Relaxed point defects in Fe9Co7 (Pm-3m)

Each is one defect in a periodic cell, named by the atoms that it adds and removes. Nearby atoms may have rearranged, and its site needn't be the most stable one. Unless it was free, the lattice is the bulk crystal's, which may come from another functional.

One interstitial Be atom (BeCo28Fe36, net moment 152 μB), relaxed in r2SCAN with the lattice free:
65
Lattice="-5.7536 -5.6728 -5.6728 -5.7536 -5.674 5.674 -5.7536 5.6728 5.6728" pbc="T T T"
Co -5.751 -5.667 -2.865
Co -5.751 -2.877 -2.812
Fe -10.048 -7.093 -1.419
Fe -7.189 -4.24 -1.449
Fe -4.313 -4.24 -1.449
Co -8.559 -5.632 -0.058
Fe -11.505 -11.338 0.003
Fe -5.751 -5.659 -0.031
Co -11.505 -2.845 0
Co -8.628 -2.834 -0.013
Co -5.751 -2.824 -0.022
Co -2.874 -2.834 -0.013
Be -11.505 -7.115 1.426
Fe -9.608 -7.089 1.399
Fe -10.048 -4.271 1.403
Fe -7.171 -4.234 1.405
Fe -4.331 -4.234 1.405
Fe -10.064 -1.421 1.405
Fe -7.192 -1.421 1.405
Fe -4.31 -1.421 1.405
Fe -7.171 1.4 1.404
Fe -4.331 1.4 1.404
Co -5.751 -5.656 2.838
Co -11.505 -2.846 2.805
Co -8.628 -2.835 2.818
Co -5.751 -2.822 2.83
Co -2.874 -2.835 2.818
Co -8.628 -0.004 2.817
Co -5.751 -0.017 2.828
Co -2.875 -0.004 2.817
Co -5.751 2.818 2.838
Co -11.505 -5.644 2.852
Co -8.558 -5.634 2.862
Co -8.558 2.797 2.859
Co -2.944 2.797 2.859
Fe -12.961 -7.095 4.22
Fe -10.048 -7.095 4.22
Fe -12.941 -4.269 4.222
Fe -10.069 -4.269 4.222
Fe -12.925 -1.422 4.218
Fe -10.085 -1.422 4.218
Fe -7.187 -4.238 4.253
Fe -4.315 -4.238 4.253
Fe -7.207 -1.42 4.254
Fe -7.184 1.402 4.255
Fe -4.318 1.402 4.255
Fe -7.171 4.253 4.256
Fe -4.331 4.253 4.256
Fe -11.505 -5.692 5.649
Co -14.312 -2.878 5.618
Co -11.505 -2.855 5.64
Co -8.697 -2.878 5.618
Co -5.751 -2.869 5.627
Co -8.697 0.041 5.615
Fe -5.751 0.019 5.637
Co -14.381 -5.678 5.661
Co -8.628 -5.678 5.661
Fe -15.802 -4.237 7.078
Fe -7.208 -4.237 7.078
Fe -12.877 -1.422 7.078
Fe -10.133 -1.422 7.078
Fe -7.648 -1.416 7.072
Fe -7.207 1.402 7.076
Fe -7.192 4.252 7.077
Co -8.697 0.039 8.535
